Relaxed surfaces of Y3InSe6 (Cmc21)

Miller indices refer to the conventional cell with roughly a = 11.3 Å, b = 14.1 Å, c = 6.9 Å. A slab's termination, or an adsorbate's site, needn't be the most stable one. Unless it was free, the lattice is the bulk crystal's, which may come from another functional.

A (110) slab (4 In, 24 Se and 12 Y atoms), relaxed in r2SCAN+rVV10:
40
Lattice="6.8399 0 0 0 8.9141 0 0 0 32.1252" pbc="T T F"
Se 1.393 3.541 7.663
Se 1.258 7.647 8.109
Y 2.428 1.14 8.568
In 2.573 5.537 8.934
Se 5.092 5.811 8.884
Se 4.832 0.929 9.756
Y 6.298 3.482 9.871
Y 6.753 7.756 10.714
Se 1.187 1.451 10.924
Se 1.253 5.256 11.21
Se 4.601 3.677 12.179
Y 3.45 1.006 12.556
Se 4.826 7.409 12.739
Se 1.416 8.073 13.415
Y 2.801 5.633 13.612
Se 1.73 3.012 14.167
In 6.029 3.202 14.28
Se 4.622 1.232 15.209
Y 6.21 7.757 15.26
Se 4.882 5.061 15.744
Se 1.462 5.764 16.381
Se 1.202 0.679 16.917
Y 2.79 3.068 16.866
In 2.609 7.623 17.845
Se 5.15 7.813 17.958
Y 6.221 5.192 18.513
Se 4.836 2.752 18.71
Se 1.406 3.416 19.386
Y 0.03 0.905 19.569
Se 1.181 7.148 19.946
Se 4.673 5.569 20.916
Se 4.607 0.46 21.201
Y 3.333 3.069 21.411
Y 2.878 7.343 22.254
Se 1.412 0.982 22.369
Se 1.672 5.014 23.241
In 5.993 5.288 23.191
Y 5.848 0.771 23.558
Se 4.678 3.178 24.016
Se 4.813 7.284 24.462

A (110) slab (4 In, 24 Se and 12 Y atoms), relaxed in r2SCAN+rVV10:
40
Lattice="6.8399 0 0 0 8.9141 0 0 0 31.7937" pbc="T T F"
Se 4.408 1.507 7.542
Se 4.863 5.557 8.255
Y 3.347 7.861 8.538
Se 1.377 5.97 8.765
Y 2.985 3.737 9.156
Se 1.576 1.17 9.493
In 5.868 1.272 9.616
Y 6.234 5.796 10.699
Se 4.672 8.239 10.906
Se 4.871 3.106 11.236
Se 1.449 3.837 11.852
Y 2.718 1.151 12.297
Se 1.186 7.657 12.361
In 2.597 5.695 13.309
Se 5.136 5.861 13.444
Y 6.191 3.255 14.016
Se 4.779 0.784 14.187
Se 1.382 1.497 14.792
Y 6.82 7.88 15.046
Se 1.182 5.235 15.425
Se 4.602 3.679 16.368
Y 3.4 1.034 16.748
Se 4.802 7.417 17.001
Se 1.359 8.131 17.607
Y 2.771 5.659 17.778
Se 1.716 3.053 18.349
In 6.017 3.219 18.485
Se 4.606 1.257 19.433
Y 6.138 7.763 19.496
Se 4.869 5.077 19.942
Se 1.451 5.808 20.558
Se 1.252 0.676 20.888
Y 2.814 3.118 21.095
In 2.448 7.642 22.177
Se 4.996 7.745 22.3
Y 6.405 5.178 22.638
Se 4.797 2.944 23.029
Y 6.767 1.054 23.255
Se 1.443 3.357 23.538
Se 0.988 7.408 24.251

A (221) slab (6 In, 36 Se and 18 Y atoms), relaxed in r2SCAN+rVV10 with the first 22 atoms held:
60
Lattice="8.9141 0 0 1.9109 16.2157 0 0 0 26.0055" pbc="T T F"
Se 4.928 16.059 11.01
Se 5.047 3.375 11.323
Se 10.065 15.434 11.439
Se 1.238 2.858 11.663
Y 5.651 0.454 12.031
In 7.619 8.345 12.034
Se 9.587 6.665 12.05
Y 7.764 4.252 12.433
Se 2.671 10.692 12.52
Se 5.778 6.576 12.662
Y 9.806 12.889 12.84
Y 3.061 7.954 12.987
In 3.206 3.555 13.192
Se 7.146 14.065 13.163
Y 1.019 0.439 13.294
Se 7.808 10.568 13.268
Y 5.174 11.752 13.389
Se 7.388 1.773 13.795
Se 3.437 13.908 13.837
Se 3.679 1.229 14.223
Se 3.017 5.613 14.683
Se 5.047 9.145 14.995
Se 7.257 13.62 7.59
Se 10.014 9.568 7.806
Se 3.107 13.341 8.025
Se 0.806 0.923 8.055
Se 2.882 4.908 8.588
Y 7.691 10.937 8.605
In 7.872 2.389 8.844
Y 9.68 14.719 8.809
Se 5.802 0.883 8.978
Y 1.052 7.072 9.239
Se 7.756 4.866 9.345
In 5.269 13.99 9.324
Se 7.147 8.192 9.414
Y 3.007 2.236 9.461
Y 2.772 10.942 9.656
Y 5.144 6.004 9.931
Se 3.476 8.194 10.149
Se 9.292 12.275 10.227
Se 5.52 11.596 10.425
Se 7.923 4.991 15.079
Se 1.249 8.69 15.224
Se 9.455 12.502 15.756
In 7.482 14.258 15.784
Y 7.725 10.004 16.028
Y 5.529 6.255 16.255
Se 5.782 12.328 16.265
Se 0.861 0.135 16.386
Y 7.723 2.428 16.527
Y 3.079 13.477 16.554
Y 0.931 6.25 16.765
Y 3.274 1.829 16.921
In 3.176 9.352 16.968
Se 5.643 0.152 17.198
Se 5.332 3.676 17.368
Se 7.534 7.726 17.623
Se 1.159 3.547 17.665
Se 3.408 7.019 18.033
Se 2.884 11.408 18.366

A (021) slab (6 In, 36 Se and 18 Y atoms), relaxed in r2SCAN+rVV10 with the first 26 atoms held:
60
Lattice="11.1739 0 0 -5.5869 9.7484 0 0 0 29.9535" pbc="T T F"
Se -1.824 3.727 12.524
Se 1.824 3.727 12.524
Se 5.587 3.728 12.556
Y 0 1.467 12.792
Se -1.947 7.864 12.928
Se 1.947 7.864 12.928
In 0 9.536 13.259
Y 0 5.729 13.395
Se 5.587 8.175 13.36
Y 3.52 3.365 14.789
Y 7.653 3.365 14.789
Se 1.947 0.968 14.919
Se 9.227 0.968 14.919
Se 5.587 1.394 15.237
Y -3.52 7.697 15.323
Y 3.52 7.697 15.323
Se -1.824 5.426 15.65
Se 1.824 5.426 15.65
Se 5.587 5.459 15.652
In 0 1.272 16.596
Se -1.824 8.526 17.397
Se 1.824 8.526 17.397
Se 5.587 8.527 17.43
Y 0 6.266 17.666
Se 3.64 2.914 17.802
Se 7.534 2.914 17.802
Se -3.745 8.475 7.652
Se 3.745 8.475 7.652
Se 1.915 2.988 7.986
Se 9.259 2.988 7.986
Y 5.587 6.363 8.263
Se 5.587 3.518 8.391
Y 0 0.725 8.594
In 0 4.385 8.769
Se 0 6.548 10.048
Y -2.236 8.341 9.956
Y 2.236 8.341 9.956
Se 3.594 5.923 10.234
Se 7.58 5.923 10.234
Y 3.582 2.943 10.297
Y 7.592 2.943 10.297
Se 5.587 0.596 10.634
Se 1.823 0.678 10.819
Se 9.351 0.678 10.819
In 5.587 6.182 11.838
Se 0 3.245 18.192
In 5.587 4.636 18.17
Y 5.587 0.788 18.429
Y -3.568 8.288 19.559
Y 3.568 8.288 19.559
Se -2.071 5.741 19.889
Se 2.071 5.741 19.889
Y 1.94 2.536 20.135
Y 9.234 2.536 20.135
Se 5.587 6.256 20.163
Se 0 0.383 20.516
Se 3.716 0.487 20.651
Se 7.458 0.487 20.651
In 0 5.55 21.305
Se 0 3.249 22.26

A (131) slab (6 In, 36 Se and 18 Y atoms), relaxed in r2SCAN+rVV10 with the first 23 atoms held:
60
Lattice="11.2359 0 0 -1.3922 13.027 0 0 0 26.0699" pbc="T T F"
Se 1.973 12.335 11.018
Se 1.153 7.211 11.166
Se 8.46 4.981 11.277
Se 7.37 11.452 11.775
Y 5.781 3.836 12.175
Se 3.843 9.294 12.209
Se 2.967 4.276 12.35
In 9.79 10.78 12.402
Y 2.022 1.639 12.486
Se 10.396 1.847 12.541
Se 9.307 8.319 13.039
Y 6.487 9.076 13.237
In 9.692 4.182 13.408
Se 5.657 6.359 13.393
Y 7.836 0.51 13.516
Y 2.789 6.885 13.471
Se 4.866 1.264 13.567
Y 2.685 11.34 13.827
Se -0.052 12.262 13.938
Se 7.529 3.344 14.645
Se 0.151 5.695 14.562
Se 5.317 11.247 14.793
Se 1.387 9.017 14.904
Se 3.765 0.361 7.327
Se 3.082 7.522 8.066
Se 10.063 0.364 8.235
Se -0.412 5.149 8.571
Se 7.594 8.185 8.789
Y 0.178 12.907 8.821
In 5.398 6.952 8.901
Se 4.873 10.8 8.861
Y 7.597 11.012 9.083
In 5.33 0.152 9.346
Se 5.115 4.512 9.396
Y 2.237 5.135 9.674
Se -0.695 10.202 9.735
Se 1.476 2.388 9.816
Y 9.87 2.775 9.836
Y 2.371 9.536 9.93
Y 9.817 7.16 10.252
Se 7.083 1.619 10.708
Se 1.788 2.51 15.36
Se 7.176 8.206 15.88
Se 9.113 0.3 16.011
In 4.166 1.655 16.136
Y 6.262 5.552 16.066
Y 10.076 7.991 16.108
Se 3.435 5.875 16.216
Y 0.675 0.151 16.711
Se 2.066 12.292 16.675
Y 0.76 4.667 17.076
Y 6.806 10.636 17.05
In 2.772 8.321 17.17
Y 8.517 2.708 17.293
Se 8.958 5.416 17.281
Se 9.625 10.53 17.322
Se 5.704 3.098 17.662
Se 0.632 7.265 18.223
Se -0.176 2.334 18.408
Se 4.579 9.649 18.362
